Relaxed structures: P2/c GdTaO4(010) on P-1 Mg2V2O7(001)

1 cell of GdTaO4(010) on 1 of Mg2V2O7(001), with [100] along [100]; the film is strained by +1.0% and −4.9% in the plane and +1.9% along its normal. The learned potential PET-MAD placed the film on the substrate, for up to three pairs of terminations. DFT then relaxed up to 6 Å on each side of the interface, with the rest of the substrate held and the rest of the film rigid, and the same atoms of each slab alone.

The interface (8 Gd, 8 Mg, 60 O, 8 Ta and 8 V atoms), relaxed in r2SCAN+rVV10:
92
Lattice="4.923 0 0 -0.7843 5.3092 0 0 0 56" pbc="T T F"
O 2.635 3.109 7.284
O 0.972 0.848 7.552
Mg 4.03 4.484 7.863
V 1.551 2.268 8.241
O 0.281 3.264 8.823
O 2.878 5.15 9.233
O 2.238 2.033 9.907
V 3.203 0.669 10.557
Mg 0.738 3.04 11.049
O 4.592 1.285 11.335
O 1.476 4.901 11.49
O 4.184 3.85 12.321
O 1.911 2.145 12.573
Mg 0.844 0.385 12.783
V 3.266 2.856 13.346
O 4.317 1.557 14.04
O 2.767 3.76 14.621
O 0.384 5.254 14.792
V 0.088 1.019 15.594
Mg 1.563 4.243 16.105
O 0.874 2.345 16.272
O 3.579 0.575 16.524
O 0.237 5.246 17.364
O 2.942 3.476 17.616
Mg 2.254 1.578 17.784
V 3.728 4.802 18.294
O 3.432 0.567 19.096
O 1.049 2.061 19.267
O -0.501 4.264 19.848
V 0.55 2.966 20.542
Mg 3.757 0.127 21.105
O 1.899 3.671 21.323
O 4.547 1.964 21.561
O 2.289 0.962 22.303
O 4.159 4.529 22.558
Mg 3.08 2.781 22.801
V 0.573 5.275 23.317
O 1.669 4.034 24.041
O 0.815 0.885 24.548
O 3.335 2.306 24.885
V 2.28 3.446 25.599
Mg 4.684 1.291 26.139
O 3.128 4.668 26.418
O 0.912 3.009 26.523
O 1.195 0.493 27.523
O 3.432 2.079 27.531
Gd -0.48 3.92 28.303
Ta 2.312 1.255 28.771
O 2.9 5.277 29.416
O 0.979 2.541 29.461
O 3.294 2.637 30.181
O 0.598 5.196 30.175
Ta 1.961 3.921 30.852
Gd -0.119 1.276 31.299
O 0.85 3.14 32.119
O 3.064 4.716 32.112
O 1.245 0.471 33.063
O 3.451 2.077 33.066
Gd -0.506 3.929 33.882
Ta 2.348 1.274 34.328
O 3.7 0.002 35.012
O 0.997 2.547 35.015
O 3.307 2.654 35.732
O 0.605 5.203 35.728
Ta 1.954 3.927 36.415
Gd -0.114 1.273 36.861
O 0.853 3.126 37.679
O 3.059 4.731 37.677
O 1.245 0.471 38.631
O 3.451 2.077 38.633
Gd -0.506 3.929 39.449
Ta 2.348 1.274 39.895
O 3.7 0.002 40.58
O 0.997 2.547 40.582
O 3.307 2.654 41.3
O 0.605 5.203 41.295
Ta 1.954 3.927 41.982
Gd -0.114 1.273 42.428
O 0.853 3.126 43.246
O 3.059 4.731 43.245
O 1.237 0.459 44.165
O 3.458 2.09 44.167
Gd -0.506 3.93 44.991
Ta 2.346 1.275 45.398
O 3.692 0.014 46.057
O 1.003 2.538 46.06
O 3.331 2.691 46.884
O 0.579 5.168 46.878
Ta 1.953 3.928 47.612
Gd -0.114 1.274 47.788
O 1.038 2.843 48.768
O 2.865 5.019 48.766

The slab of P-1 Mg2V2O7(001) alone (8 Mg, 28 O and 8 V atoms), relaxed in r2SCAN+rVV10:
44
Lattice="4.923 0 0 -0.7843 5.3092 0 0 0 33.6" pbc="T T F"
O 2.635 3.109 7.142
O 0.972 0.848 7.41
Mg 4.03 4.484 7.72
V 1.551 2.268 8.099
O 0.281 3.264 8.681
O 2.878 5.15 9.091
O 2.238 2.033 9.765
V 3.203 0.669 10.415
Mg 0.738 3.04 10.907
O 4.592 1.285 11.193
O 1.476 4.901 11.348
O 4.184 3.85 12.179
O 1.911 2.145 12.431
Mg 0.844 0.385 12.641
V 3.266 2.856 13.204
O 4.317 1.557 13.898
O 2.767 3.76 14.479
O 0.384 5.254 14.65
V 0.088 1.019 15.452
Mg 1.563 4.243 15.962
O 0.874 2.345 16.13
O 3.579 0.575 16.382
O 0.237 5.246 17.222
O 2.942 3.476 17.474
Mg 2.254 1.578 17.641
V 3.728 4.802 18.151
O 3.432 0.567 18.954
O 1.049 2.061 19.125
O -0.501 4.264 19.706
V 0.55 2.966 20.4
Mg 3.757 0.127 20.962
O 1.901 3.669 21.174
O 4.55 1.969 21.426
O 2.339 0.92 22.25
O 4.141 4.538 22.413
Mg 3.078 2.779 22.692
V 0.61 5.157 23.185
O 1.578 3.797 23.84
O 0.942 0.674 24.516
O 3.531 2.545 24.913
V 2.266 3.547 25.501
Mg 4.708 1.337 25.886
O 2.849 4.967 26.191
O 1.178 2.714 26.464

The strained slab of P2/c GdTaO4(010) alone (8 Gd, 32 O and 8 Ta atoms), relaxed in r2SCAN+rVV10:
48
Lattice="4.923 0 0 -0.7843 5.3092 0 0 0 34.56" pbc="T T F"
O 1.458 0.198 6.605
O 3.261 2.334 6.605
Gd -0.493 3.92 7.56
Ta 2.36 1.266 7.782
O 3.738 0.023 8.509
O 0.982 2.508 8.51
O 3.307 2.655 9.328
O 0.63 5.185 9.328
Ta 1.968 3.92 9.991
Gd -0.101 1.265 10.406
O 0.87 3.113 11.236
O 3.066 4.727 11.236
O 1.258 0.462 12.188
O 3.463 2.068 12.19
Gd -0.493 3.92 13.006
Ta 2.36 1.265 13.452
O 1.01 2.538 14.139
O 2.928 5.302 14.137
O 3.32 2.644 14.857
O 0.618 5.194 14.852
Ta 1.967 3.918 15.539
Gd -0.102 1.264 15.985
O 0.865 3.117 16.803
O 3.071 4.722 16.802
O 1.258 0.462 17.755
O 3.463 2.068 17.758
Gd -0.493 3.92 18.574
Ta 2.36 1.265 19.02
O 1.01 2.538 19.707
O 2.928 5.302 19.704
O 3.32 2.644 20.424
O 0.618 5.194 20.42
Ta 1.967 3.918 21.107
Gd -0.102 1.264 21.553
O 0.865 3.117 22.37
O 3.071 4.722 22.369
O 1.25 0.45 23.289
O 3.47 2.08 23.292
Gd -0.494 3.921 24.115
Ta 2.358 1.266 24.522
O 3.704 0.005 25.182
O 1.015 2.529 25.185
O 3.344 2.682 26.009
O 0.591 5.159 26.003
Ta 1.966 3.919 26.736
Gd -0.102 1.265 26.912
O 1.05 2.833 27.892
O 2.877 5.01 27.89
